Relaxed structures: P63/mmc RhTe(10-10) on R3m BaTiO3(11-20)

3 cells of RhTe(10-10) on 3 of BaTiO3(11-20), with [1-21-3] along [0001]; the film is strained by −0.1% and −0.5% in the plane and +0.5% along its normal. The learned potential PET-MAD placed the film on the substrate, for up to three pairs of terminations. DFT then relaxed up to 6 Å on each side of the interface, with the rest of the substrate held and the rest of the film rigid, and the same atoms of each slab alone.

The interface (21 Ba, 63 O, 24 Rh, 24 Te and 21 Ti atoms), relaxed in r2SCAN+rVV10:
153
Lattice="4.0169 5.6645 0 -7.9878 5.6645 0 0 0 48" pbc="T T F"
O -2.026 4.232 6.927
O 1.975 4.232 6.927
O -2.011 9.896 6.927
Ba -4.006 5.642 7.959
Ba -0.004 5.642 7.959
Ba 3.998 5.642 7.959
O -0.041 2.667 8.102
O -4.027 8.331 8.102
O -0.026 8.331 8.102
Ti -1.997 3.031 8.182
Ti 2.004 3.031 8.182
Ti -1.982 8.695 8.182
O -6.03 6.909 9.443
O -2.029 6.909 9.443
O 1.973 6.909 9.443
O -2.031 4.158 9.594
O 1.97 4.158 9.594
O -2.016 9.822 9.594
O -4.062 5.613 10.904
O -0.061 5.613 10.904
O 3.941 5.613 10.904
Ti -5.93 5.744 10.901
Ti -1.928 5.744 10.901
Ti 2.073 5.744 10.901
Ba 0.005 2.823 10.957
Ba -3.982 8.488 10.957
Ba 0.02 8.488 10.957
O -6.026 7.002 12.322
O -2.025 7.002 12.322
O 1.977 7.002 12.322
O -2.033 4.17 12.357
O 1.969 4.17 12.357
O -2.017 9.834 12.357
O -0.06 2.771 13.753
Ti -1.955 2.886 13.753
Ti 2.047 2.886 13.753
Ba -3.989 5.661 13.753
Ba 0.013 5.661 13.753
Ba 4.014 5.661 13.753
O -4.047 8.436 13.753
O -0.045 8.436 13.753
Ti -1.939 8.551 13.753
O -2.033 4.17 15.149
O 1.969 4.17 15.149
O -2.017 9.834 15.149
O -6.026 7.002 15.184
O -2.025 7.002 15.184
O 1.977 7.002 15.184
Ba 0.005 2.829 16.58
O -4.054 5.604 16.58
O -0.053 5.604 16.58
O 3.949 5.604 16.58
Ti -5.949 5.718 16.58
Ti -1.947 5.719 16.58
Ti 2.054 5.719 16.58
Ba -3.981 8.493 16.58
Ba 0.02 8.493 16.58
O -2.033 4.17 18.011
O 1.969 4.17 18.011
O -6.026 7.002 17.976
O -2.025 7.002 17.976
O 1.977 7.002 17.976
O -2.017 9.834 18.011
O -0.06 2.771 19.407
Ti -1.955 2.886 19.407
Ti 2.047 2.886 19.407
Ba -3.989 5.661 19.407
Ba 0.013 5.661 19.407
Ba 4.014 5.661 19.407
O -4.047 8.436 19.407
O -0.045 8.436 19.407
Ti -1.939 8.551 19.407
O -2.033 4.16 20.777
O 1.97 4.159 20.781
O -2.021 9.828 20.784
O -6.028 7.006 20.866
O -2.023 7.006 20.871
O 1.976 7.008 20.873
Ba -0.002 2.81 22.207
Ti -5.946 5.726 22.246
Ba -3.982 8.469 22.209
Ba 0.009 8.467 22.214
O -4.07 5.593 22.253
O -0.053 5.59 22.255
O 3.943 5.594 22.254
Ti -1.922 5.725 22.264
Ti 2.064 5.732 22.262
O -2.039 4.121 23.546
O 1.981 4.137 23.558
O -2.024 9.801 23.57
O -6.034 6.899 23.717
O -2.02 6.883 23.724
O 1.976 6.885 23.73
O -0.028 2.676 25.02
Ti -2.01 3.002 24.971
Ti 1.986 3.004 24.954
O -0.019 8.335 25.04
Ti -1.998 8.677 24.992
Ba -4.027 5.621 25.111
O -4.028 8.326 25.053
Ba 3.995 5.648 25.2
Ba 0 5.645 25.278
O -2.008 4.239 26.198
O 1.963 4.213 26.227
O -2.007 9.888 26.236
Te -1.767 1.789 28.399
Te -3.069 5.633 28.523
Te -4.355 9.345 28.482
Rh 0.223 0.411 29.652
Rh -3.721 3.212 29.678
Rh -1.112 4.198 29.693
Rh 1.663 5.102 29.684
Rh -5.045 7.03 29.718
Rh -2.439 7.948 29.738
Te 0.898 2.774 30.641
Te -5.743 4.653 30.635
Te -0.37 6.525 30.658
Te -2.423 3.701 31.888
Te 2.955 5.596 31.885
Te -3.742 7.483 31.921
Rh -0.43 2.329 33.008
Rh 2.251 3.216 32.998
Rh -4.4 5.1 33.011
Rh -1.736 6.094 33.004
Rh 0.955 6.967 33.008
Rh -3.06 9.864 33.011
Te 0.261 4.65 34.157
Te -6.403 6.538 34.157
Te -1.063 8.426 34.157
Te -1.747 1.817 35.311
Te -3.07 5.593 35.311
Te -4.394 9.369 35.311
Rh 0.246 0.398 36.493
Rh -3.744 3.231 36.494
Rh -1.078 4.174 36.493
Rh 1.596 5.119 36.494
Rh -5.068 7.007 36.494
Rh -2.401 7.951 36.493
Te 0.924 2.759 37.587
Te -5.741 4.647 37.587
Te -0.4 6.535 37.587
Te -2.408 3.702 38.848
Te 2.933 5.59 38.848
Te -3.732 7.478 38.848
Rh -0.365 2.298 39.815
Rh 2.213 3.213 39.816
Rh -4.451 5.101 39.816
Rh -1.689 6.074 39.815
Rh 0.889 6.99 39.816
Rh -3.013 9.85 39.815
Te 0.262 4.646 41.061
Te -6.402 6.534 41.061
Te -1.062 8.422 41.061

The strained slab of P63/mmc RhTe(10-10) alone (24 Rh and 24 Te atoms), relaxed in r2SCAN+rVV10:
48
Lattice="4.0169 5.6645 0 -7.9878 5.6645 0 0 0 25.92" pbc="T T F"
Te -1.763 1.827 6.668
Te -3.087 5.604 6.668
Te -4.41 9.38 6.668
Rh 0.196 0.405 7.909
Rh -3.725 3.248 7.908
Rh -1.128 4.182 7.909
Rh 1.616 5.136 7.909
Rh -5.048 7.024 7.909
Rh -2.451 7.958 7.909
Te 0.906 2.772 8.865
Te -5.758 4.66 8.865
Te -0.417 6.548 8.865
Te -2.427 3.717 10.117
Te 2.914 5.605 10.117
Te -3.75 7.493 10.118
Rh -0.433 2.319 11.226
Rh 2.243 3.227 11.228
Rh -4.421 5.115 11.227
Rh -1.756 6.095 11.226
Rh 0.92 7.003 11.226
Rh -3.08 9.871 11.226
Te 0.244 4.662 12.384
Te -6.42 6.55 12.384
Te -1.08 8.438 12.384
Te -1.764 1.828 13.538
Te -3.087 5.605 13.538
Te -4.411 9.381 13.538
Rh 0.229 0.41 14.72
Rh -3.761 3.243 14.721
Rh -1.095 4.186 14.72
Rh 1.579 5.131 14.721
Rh -5.085 7.019 14.721
Rh -2.418 7.962 14.72
Te 0.907 2.77 15.815
Te -5.758 4.659 15.815
Te -0.417 6.547 15.815
Te -2.425 3.714 17.075
Te 2.916 5.602 17.075
Te -3.748 7.49 17.075
Rh -0.382 2.309 18.043
Rh 2.196 3.225 18.043
Rh -4.468 5.113 18.043
Rh -1.706 6.086 18.043
Rh 0.872 7.001 18.043
Rh -3.03 9.862 18.043
Te 0.245 4.657 19.288
Te -6.419 6.545 19.288
Te -1.079 8.434 19.288
